Relaxed structures from a DFT study of Cl substituting for Si at the coincidence interface of tetragonal MoSi2(110) with Ti-terminated TiN(111)

They can include metastable forms and reference structures, such as a clean host or a free molecule. Learned potentials proposed many of the starting structures, and made any amorphous part.

A slab (ClMo24N27Si47Ti36, net moment 5.3 μB), relaxed in r2SCAN with the first 30 atoms held:
135
Lattice="9.0347 0 0 4.4959 7.8367 0 0 0 33.79" pbc="T T F"
N 1.582 0.814 12.535
N 4.575 0.823 12.461
N 7.62 0.825 12.458
N 3.077 3.426 12.525
N 6.094 3.425 12.522
N 9.102 3.429 12.535
N 4.577 6.044 12.522
N 7.598 6.045 12.522
N 10.599 6.021 12.461
Ti 10.594 7.78 13.434
Ti 4.599 2.537 13.63
Ti 3.063 5.188 13.63
Ti 7.581 2.528 13.669
Ti 6.103 5.179 13.734
Ti 9.111 5.2 13.676
Ti 4.539 7.78 13.669
Ti 7.618 7.778 13.676
Ti 1.567 2.552 13.761
Si 3.794 1.313 15.881
Si 8.425 1.291 15.889
Si 6.064 2.585 15.906
Si 10.635 5.1 15.881
Si 3.833 6.436 15.906
Si 8.305 6.454 15.917
Mo 3.84 3.868 16.049
Mo 8.342 3.867 16.03
Mo 6.08 7.774 16.03
Mo 10.596 7.781 15.954
Si 1.594 2.567 16.229
Si 6.069 5.159 16.208
Ti 1.579 2.559 6.502
Ti 4.591 2.563 6.504
Ti 7.603 2.562 6.503
Ti 3.082 5.17 6.504
Ti 6.09 5.172 6.505
Ti 9.098 5.17 6.503
Ti 4.579 7.782 6.503
Ti 7.586 7.781 6.503
Ti 10.601 7.784 6.504
N 3.084 1.688 7.61
N 6.098 1.69 7.606
N 9.113 1.69 7.611
N 4.586 4.3 7.612
N 7.597 4.3 7.613
N 10.608 4.297 7.61
N 6.084 6.913 7.613
N 9.094 6.911 7.607
N 12.109 6.911 7.606
Ti 1.583 0.816 8.828
Ti 4.592 0.818 8.804
Ti 7.609 0.818 8.804
Ti 3.081 3.429 8.822
Ti 6.093 3.43 8.821
Ti 9.104 3.43 8.828
Ti 4.581 6.041 8.821
Ti 7.59 6.04 8.821
Ti 10.603 6.038 8.804
N 10.598 7.782 10.044
N 1.576 2.557 10.074
N 4.58 2.564 10.066
N 7.611 2.565 10.067
N 3.077 5.159 10.066
N 6.091 5.172 10.086
N 9.097 5.159 10.066
N 4.586 7.787 10.067
N 7.576 7.786 10.066
Ti 3.087 1.688 11.317
Ti 6.101 1.704 11.27
Ti 9.103 1.684 11.323
Ti 4.595 4.305 11.335
Ti 10.609 4.3 11.317
Ti 9.075 6.9 11.271
Ti 12.122 6.906 11.27
Ti 7.588 4.3 11.351
Ti 6.08 6.904 11.351
Si 2.711 0.594 18.237
Si 7.22 0.593 18.185
Mo 4.967 1.899 18.221
Si 7.223 3.209 18.237
Si 9.473 4.518 18.237
Mo 11.727 5.826 18.221
Si 4.952 7.13 18.237
Si 9.48 7.135 18.189
Mo 9.467 1.894 18.266
Si 2.725 3.222 18.307
Si 4.938 4.504 18.297
Mo 7.23 5.831 18.262
Si 8.355 1.25 20.523
Si 3.855 1.251 20.508
Si 1.559 2.546 20.53
Si 6.085 2.543 20.506
Mo 3.83 3.862 20.514
Mo 8.348 3.862 20.506
Si 6.099 5.176 20.521
Si 10.612 5.182 20.508
Si 3.809 6.474 20.505
Si 8.343 6.476 20.518
Mo 6.079 7.781 20.505
Mo 10.598 7.782 20.49
Si 2.705 0.595 22.772
Si 7.217 0.591 22.778
Mo 4.967 1.905 22.76
Mo 9.476 1.899 22.771
Si 2.711 3.213 22.784
Si 7.224 3.207 22.786
Si 4.951 4.51 22.778
Si 9.472 4.51 22.773
Mo 7.213 5.821 22.75
Mo 11.733 5.821 22.757
Si 4.951 7.13 22.781
Si 9.49 7.139 22.787
Mo 3.832 3.866 24.996
Mo 8.35 3.871 25.003
Si 6.095 5.172 25.032
Si 8.323 6.469 24.99
Mo 6.086 7.776 24.997
Mo 10.569 7.768 24.992
Si 8.341 1.239 25.111
Si 3.85 1.278 25.068
Si 1.549 2.54 25.051
Si 6.095 2.527 25.105
Si 10.628 5.165 25.065
Si 3.798 6.494 25.098
Si 2.672 0.568 27.248
Mo 9.482 1.896 27.208
Si 2.715 3.199 27.226
Si 5.003 4.522 27.235
Mo 7.239 5.837 27.154
Mo 11.773 5.751 27.236
Si 9.481 7.09 27.167
Mo 4.945 1.937 27.263
Si 7.261 3.255 27.314
Si 9.449 4.489 27.282
Si 4.999 7.122 27.304
Cl 5.724 0.26 29.109

A slab (ClMo24N27Si47Ti36, net moment 4.3 μB), relaxed in r2SCAN with the first 30 atoms held:
135
Lattice="9.0347 0 0 4.4959 7.8367 0 0 0 33.79" pbc="T T F"
N 1.582 0.814 12.535
N 4.575 0.823 12.461
N 7.62 0.825 12.458
N 3.077 3.426 12.525
N 6.094 3.425 12.522
N 9.102 3.429 12.535
N 4.577 6.044 12.522
N 7.598 6.045 12.522
N 10.599 6.021 12.461
Ti 10.594 7.78 13.434
Ti 4.599 2.537 13.63
Ti 3.063 5.188 13.63
Ti 7.581 2.528 13.669
Ti 6.103 5.179 13.734
Ti 9.111 5.2 13.676
Ti 4.539 7.78 13.669
Ti 7.618 7.778 13.676
Ti 1.567 2.552 13.761
Si 3.794 1.313 15.881
Si 8.425 1.291 15.889
Si 6.064 2.585 15.906
Si 10.635 5.1 15.881
Si 3.833 6.436 15.906
Si 8.305 6.454 15.917
Mo 3.84 3.868 16.049
Mo 8.342 3.867 16.03
Mo 6.08 7.774 16.03
Mo 10.596 7.781 15.954
Si 1.594 2.567 16.229
Si 6.069 5.159 16.208
Cl 7.61 0.819 4.717
Ti 1.604 2.574 6.509
Ti 4.566 2.578 6.51
Ti 7.602 2.578 6.506
Ti 3.083 5.14 6.51
Ti 6.084 5.168 6.508
Ti 9.104 5.166 6.508
Ti 4.592 7.772 6.506
Ti 7.585 7.788 6.508
Ti 10.587 7.777 6.508
N 3.084 1.686 7.623
N 6.098 1.69 7.588
N 9.113 1.689 7.592
N 4.588 4.301 7.626
N 7.597 4.32 7.617
N 10.606 4.299 7.623
N 6.101 6.902 7.617
N 9.076 6.901 7.611
N 12.109 6.911 7.588
Ti 1.579 0.815 8.826
Ti 4.597 0.816 8.803
Ti 7.609 0.819 8.799
Ti 3.081 3.429 8.836
Ti 6.097 3.427 8.819
Ti 9.101 3.426 8.826
Ti 4.58 6.046 8.819
Ti 7.59 6.04 8.822
Ti 10.604 6.043 8.803
N 10.6 7.783 10.042
N 1.574 2.555 10.078
N 4.583 2.563 10.069
N 7.611 2.563 10.065
N 3.077 5.162 10.069
N 6.091 5.172 10.087
N 9.097 5.159 10.067
N 4.584 7.788 10.066
N 7.576 7.785 10.067
Ti 3.087 1.687 11.316
Ti 6.101 1.704 11.269
Ti 9.103 1.684 11.322
Ti 4.595 4.306 11.335
Ti 10.608 4.3 11.316
Ti 9.075 6.901 11.272
Ti 12.122 6.906 11.269
Ti 7.588 4.3 11.351
Ti 6.08 6.905 11.351
Si 2.71 0.594 18.237
Si 7.219 0.593 18.185
Mo 4.967 1.898 18.221
Si 7.223 3.209 18.237
Si 9.472 4.518 18.237
Mo 11.727 5.826 18.22
Si 4.952 7.13 18.237
Si 9.479 7.134 18.188
Mo 9.466 1.894 18.266
Si 2.725 3.222 18.307
Si 4.938 4.504 18.298
Mo 7.229 5.831 18.262
Si 3.854 1.251 20.507
Si 8.355 1.25 20.521
Si 1.558 2.546 20.53
Si 6.083 2.543 20.505
Mo 3.83 3.862 20.514
Mo 8.348 3.862 20.505
Si 6.099 5.177 20.525
Si 10.612 5.182 20.507
Si 3.807 6.473 20.505
Si 8.341 6.475 20.52
Mo 6.078 7.782 20.505
Mo 10.596 7.781 20.49
Si 2.703 0.593 22.772
Si 7.215 0.59 22.769
Mo 4.961 1.911 22.757
Mo 9.475 1.899 22.772
Si 2.708 3.212 22.788
Si 7.223 3.209 22.783
Si 4.949 4.51 22.783
Si 9.469 4.512 22.772
Mo 7.211 5.82 22.751
Mo 11.736 5.814 22.757
Si 4.952 7.13 22.783
Si 9.485 7.138 22.788
Mo 3.828 3.861 25.015
Mo 8.348 3.87 24.999
Si 6.089 5.171 25.034
Si 8.336 6.472 25.027
Mo 6.085 7.777 24.999
Mo 10.57 7.766 24.967
Si 8.348 1.246 25.1
Si 3.856 1.262 25.061
Si 1.548 2.54 25.066
Si 6.098 2.519 25.088
Si 10.623 5.179 25.061
Si 3.793 6.499 25.088
Mo 4.967 1.928 27.232
Mo 9.47 1.896 27.223
Mo 7.232 5.833 27.157
Mo 11.753 5.811 27.232
Si 9.49 7.14 27.23
Si 2.698 0.563 27.263
Si 2.714 3.216 27.252
Si 7.234 3.267 27.298
Si 4.983 4.53 27.266
Si 9.44 4.522 27.263
Si 5.008 7.111 27.298
